Relaxed structures: Sr5Ag3

One point defect at a time was put into Sr5Ag3: Sr vacancy (4-fold site); Sr interstitial; Ag interstitial. The perfect cell has 32 atoms. Its lattice was held, and the atoms relaxed.

Sr5Ag3 (Fmmm), relaxed in r2SCAN:
{"group": "Fmmm", "cell": {"a": 11.92, "b": 11.92, "c": 16.145}, "sites": [["Ag", "8f", 0.25, 0.25, 0.25], ["Ag", "8g", 0.1192, 0, 0], ["Ag", "8h", 0, 0.1192, 0.5], ["Sr", "8e", 0.25, 0.25, 0], ["Sr", "16m", 0, 0.1712, 0.1435], ["Sr", "16n", 0.171, 0, 0.3565]]}

Sr5Ag3 (Fmmm), relaxed in PBEsol:
{"group": "Fmmm", "cell": {"a": 11.725, "b": 11.725, "c": 15.836}, "sites": [["Ag", "8f", 0.25, 0.25, 0.25], ["Ag", "8g", 0.1202, 0, 0], ["Ag", "8h", 0, 0.1201, 0.5], ["Sr", "8e", 0.25, 0.25, 0], ["Sr", "16m", 0, 0.1711, 0.1434], ["Sr", "16n", 0.171, 0, 0.3566]]}

Sr5Ag3 (Fmmm), relaxed in r2SCAN+D3(BJ):
{"group": "Fmmm", "cell": {"a": 11.821, "b": 11.821, "c": 15.98}, "sites": [["Ag", "8f", 0.25, 0.25, 0.25], ["Ag", "8g", 0.1198, 0, 0], ["Ag", "8h", 0, 0.1198, 0.5], ["Sr", "8e", 0.25, 0.25, 0], ["Sr", "16m", 0, 0.171, 0.144], ["Sr", "16n", 0.1708, 0, 0.356]]}

A neutral Sr vacancy (4-fold site) in Sr5Ag3 (Fmmm), 32-atom cell, relaxed in r2SCAN:
{"group": "C2/m", "cell": {"a": 11.92, "b": 16.145, "c": 11.92, "beta": 90.0}, "sites": [["Ag", "4g", 0, 0.2664, 0], ["Ag", "4h", 0, 0.2465, 0.5], ["Ag", "4i", 0.1307, 0.5, 0.7504], ["Ag", "4i", 0.134, 0, 0.2598], ["Ag", "4i", 0.237, 0.5, 0.1368], ["Ag", "4i", 0.2491, 0.5, 0.3716], ["Sr", "2b", 0, 0.5, 0], ["Sr", "2c", 0, 0, 0.5], ["Sr", "2d", 0, 0.5, 0.5], ["Sr", "8j", 0.0757, 0.3545, 0.2512], ["Sr", "8j", 0.0771, 0.1357, 0.7639], ["Sr", "8j", 0.2357, 0.1368, 0.0731], ["Sr", "8j", 0.2498, 0.1445, 0.4199]]}

A neutral Sr vacancy (4-fold site) in Sr5Ag3 (Fmmm), 32-atom cell, relaxed in PBEsol:
{"group": "C2/m", "cell": {"a": 11.725, "b": 15.836, "c": 11.725, "beta": 90.0}, "sites": [["Ag", "4g", 0, 0.2673, 0], ["Ag", "4h", 0, 0.2456, 0.5], ["Ag", "4i", 0.1296, 0.5, 0.7505], ["Ag", "4i", 0.133, 0, 0.2591], ["Ag", "4i", 0.2384, 0.5, 0.1356], ["Ag", "4i", 0.2495, 0.5, 0.3727], ["Sr", "2b", 0, 0.5, 0], ["Sr", "2c", 0, 0, 0.5], ["Sr", "2d", 0, 0.5, 0.5], ["Sr", "8j", 0.0766, 0.136, 0.7637], ["Sr", "8j", 0.0767, 0.355, 0.2514], ["Sr", "8j", 0.2358, 0.1368, 0.0731], ["Sr", "8j", 0.2499, 0.3557, 0.5804]]}

A neutral Sr vacancy (4-fold site) in Sr5Ag3 (Fmmm), 32-atom cell, relaxed in r2SCAN+D3(BJ):
{"group": "C2/m", "cell": {"a": 11.821, "b": 15.98, "c": 11.821, "beta": 90.0}, "sites": [["Ag", "4g", 0, 0.2665, 0], ["Ag", "4h", 0, 0.2462, 0.5], ["Ag", "4i", 0.1304, 0.5, 0.7506], ["Ag", "4i", 0.1328, 0, 0.2588], ["Ag", "4i", 0.2379, 0.5, 0.136], ["Ag", "4i", 0.2492, 0.5, 0.3723], ["Sr", "2b", 0, 0.5, 0], ["Sr", "2c", 0, 0, 0.5], ["Sr", "2d", 0, 0.5, 0.5], ["Sr", "8j", 0.076, 0.3542, 0.2516], ["Sr", "8j", 0.0773, 0.1365, 0.7641], ["Sr", "8j", 0.2349, 0.1373, 0.0731], ["Sr", "8j", 0.25, 0.1451, 0.4194]]}

A neutral Sr interstitial in Sr5Ag3 (Fmmm), 32-atom cell, relaxed in r2SCAN:
33
Lattice="-4.2144 4.2144 8.0723 4.2144 -4.2144 8.0723 8.4289 8.4289 0" pbc="T T T"
Sr 2.732 1.361 2.347
Sr 5.686 7.064 2.367
Ag 0.063 -0.04 4.046
Ag 4.299 4.226 3.986
Sr 3.13 -1.385 5.623
Sr 5.655 9.847 5.743
Sr 1.575 2.891 5.774
Sr 7.01 5.537 5.759
Sr 3.046 6.814 5.859
Sr 5.588 1.732 6.017
Sr 0.114 -0.095 7.569
Ag 3.29 0.922 8.05
Ag 3.274 9.469 8.029
Ag 5.359 -1.059 8.069
Ag -0.95 3.073 8.073
Ag 9.586 5.29 8.053
Ag 5.345 7.426 8.073
Sr 0.118 8.384 8.138
Ag 7.505 3.283 8.193
Sr -4.156 4.178 8.154
Ag 1.063 5.149 8.287
Sr 4.186 4.262 8.4
Sr 1.313 2.098 10.245
Sr 7.283 5.897 10.327
Sr 2.911 -1.477 10.398
Sr 5.858 1.253 10.35
Sr 2.87 7.38 10.409
Sr 5.773 9.817 10.373
Ag 1.363 4.863 11.193
Sr 4.187 4.201 12.22
Ag 0.095 -0.097 12.354
Sr 5.816 7.197 13.948
Sr 2.8 1.19 13.997

A neutral Sr interstitial in Sr5Ag3 (Fmmm), 32-atom cell, relaxed in PBEsol:
33
Lattice="-4.1453 4.1453 7.9181 4.1453 -4.1453 7.9181 8.2906 8.2906 0" pbc="T T T"
Sr 2.643 1.343 2.273
Sr 5.62 6.936 2.309
Ag 4.236 4.121 3.9
Ag 0.062 -0.045 3.991
Sr 3.071 -1.334 5.498
Sr 5.576 9.665 5.622
Sr 1.565 2.818 5.67
Sr 6.894 5.46 5.657
Sr 2.983 6.683 5.744
Sr 5.52 1.719 5.939
Sr 0.109 -0.093 7.472
Ag 5.277 -1.041 7.892
Ag 3.236 0.913 7.912
Ag -0.937 3.021 7.908
Sr -4.088 4.114 7.938
Ag 9.439 5.211 7.895
Ag 5.262 7.298 7.923
Ag 3.22 9.314 7.857
Sr 0.122 8.239 7.993
Ag 7.391 3.231 8.056
Ag 1.051 5.067 8.132
Sr 4.128 4.193 8.242
Sr 1.296 2.09 10.055
Sr 7.156 5.786 10.148
Sr 2.857 -1.46 10.193
Sr 5.757 1.233 10.159
Sr 2.844 7.258 10.216
Sr 5.681 9.676 10.167
Ag 1.288 4.821 11.02
Sr 4.101 4.129 11.985
Ag 8.38 8.194 12.114
Sr 2.766 1.168 13.706
Sr 5.707 7.069 13.671

A neutral Sr interstitial in Sr5Ag3 (Fmmm), 32-atom cell, relaxed in r2SCAN+D3(BJ):
33
Lattice="-4.1793 4.1793 7.9899 4.1793 -4.1793 7.9899 8.3586 8.3586 0" pbc="T T T"
Sr 2.696 1.35 2.324
Sr 5.642 7.007 2.351
Ag 4.264 4.18 3.943
Ag 0.062 -0.045 4.001
Sr 3.107 -1.36 5.551
Sr 1.561 2.87 5.707
Sr 6.959 5.49 5.693
Sr 5.608 9.758 5.676
Sr 3.022 6.756 5.79
Sr 5.55 1.725 5.965
Sr 0.11 -0.093 7.49
Ag 3.24 9.391 7.941
Ag 5.322 -1.051 7.979
Ag 3.259 0.92 7.965
Ag -0.948 3.046 7.99
Ag 9.517 5.258 7.967
Ag 5.306 7.357 7.992
Ag 7.443 3.256 8.119
Sr -4.122 4.143 8.062
Sr 0.119 8.313 8.071
Ag 1.057 5.114 8.197
Sr 4.153 4.227 8.313
Sr 1.302 2.073 10.14
Sr 7.223 5.844 10.233
Sr 2.891 -1.462 10.3
Sr 5.804 1.245 10.254
Sr 2.852 7.314 10.31
Sr 5.72 9.734 10.277
Ag 1.336 4.813 11.096
Sr 4.155 4.163 12.104
Ag 8.45 8.262 12.224
Sr 2.78 1.183 13.838
Sr 5.761 7.137 13.797

A neutral Ag interstitial in Sr5Ag3 (Fmmm), 32-atom cell, relaxed in r2SCAN:
33
Lattice="-4.2144 4.2144 8.0723 4.2144 -4.2144 8.0723 8.4289 8.4289 0" pbc="T T T"
Sr 8.253 8.378 0.386
Sr 2.853 1.44 2.246
Sr 5.541 6.792 2.194
Ag 8.38 8.439 3.904
Ag 4.276 4.158 4.007
Sr 5.606 1.513 5.617
Sr 1.352 2.953 5.619
Sr 2.932 6.834 5.563
Sr 2.719 -1.42 5.704
Sr 7.008 5.665 5.686
Sr 5.591 9.794 5.718
Ag 3.204 1.046 7.946
Ag 7.502 3.189 7.877
Ag 3.186 9.382 7.939
Ag 5.118 -1.066 7.96
Sr 0.026 0.051 8.036
Ag 1.004 5.123 8.017
Ag 9.429 5.269 8.048
Ag 5.237 7.392 8
Sr 4.242 4.185 8.101
Ag -1.029 3.132 8.168
Sr 6.011 1.214 9.957
Sr 2.691 7.059 10.227
Sr 7.045 5.64 10.302
Sr 5.665 9.791 10.349
Sr 2.806 -1.245 10.436
Sr 1.592 2.751 10.491
Ag 4.265 4.586 11.927
Ag 8.346 8.386 11.882
Ag 4.34 1.888 12.338
Sr 5.767 7.087 13.74
Sr 2.184 1.012 14.072
Sr 4.248 3.989 15.457

A neutral Ag interstitial in Sr5Ag3 (Fmmm), 32-atom cell, relaxed in PBEsol:
33
Lattice="-4.1453 4.1453 7.9181 4.1453 -4.1453 7.9181 8.2906 8.2906 0" pbc="T T T"
Sr 8.123 8.238 0.384
Sr 2.804 1.426 2.195
Sr 5.452 6.685 2.153
Ag 8.242 8.297 3.832
Ag 4.202 4.093 3.933
Sr 5.504 1.481 5.513
Sr 1.331 2.895 5.508
Sr 2.904 6.736 5.464
Sr 2.67 -1.405 5.59
Sr 6.897 5.571 5.577
Sr 5.511 9.64 5.611
Ag 7.38 3.135 7.712
Ag 5.031 -1.05 7.812
Ag 3.138 1.043 7.793
Ag 0.983 5.053 7.836
Ag 3.126 9.237 7.788
Sr 0.027 0.043 7.889
Sr 4.172 4.121 7.942
Ag 9.292 5.193 7.899
Ag 5.16 7.264 7.853
Ag -1.017 3.067 8.021
Sr 5.922 1.209 9.767
Sr 2.631 6.936 10.031
Sr 6.931 5.543 10.1
Sr 2.771 -1.212 10.242
Sr 5.552 9.617 10.152
Sr 1.568 2.709 10.292
Ag 8.204 8.251 11.642
Ag 4.195 4.507 11.693
Ag 4.287 1.826 12.137
Sr 5.678 6.974 13.474
Sr 2.128 0.985 13.81
Sr 4.172 3.93 15.152

A neutral Ag interstitial in Sr5Ag3 (Fmmm), 32-atom cell, relaxed in r2SCAN+D3(BJ):
33
Lattice="-4.1793 4.1793 7.9899 4.1793 -4.1793 7.9899 8.3586 8.3586 0" pbc="T T T"
Sr 8.185 8.307 0.393
Sr 2.831 1.431 2.232
Sr 5.496 6.742 2.181
Ag 8.308 8.374 3.883
Ag 4.239 4.123 3.968
Sr 2.906 6.783 5.504
Sr 2.696 -1.403 5.632
Sr 5.56 1.495 5.552
Sr 1.339 2.924 5.558
Sr 6.952 5.615 5.619
Sr 5.543 9.712 5.647
Ag 7.443 3.16 7.788
Ag 5.075 -1.056 7.882
Sr 0.024 0.049 7.948
Ag 3.169 1.049 7.863
Ag 0.998 5.088 7.929
Ag 5.198 7.326 7.92
Ag 3.152 9.31 7.856
Sr 4.209 4.151 8.021
Ag 9.362 5.236 7.968
Ag -1.025 3.1 8.091
Sr 5.974 1.208 9.855
Sr 2.667 7.003 10.129
Sr 6.993 5.589 10.202
Sr 5.612 9.704 10.249
Sr 2.788 -1.225 10.338
Sr 1.574 2.732 10.388
Ag 4.238 4.533 11.796
Ag 8.273 8.318 11.76
Ag 4.299 1.838 12.213
Sr 5.721 7.031 13.591
Sr 2.15 0.999 13.935
Sr 4.21 3.958 15.294
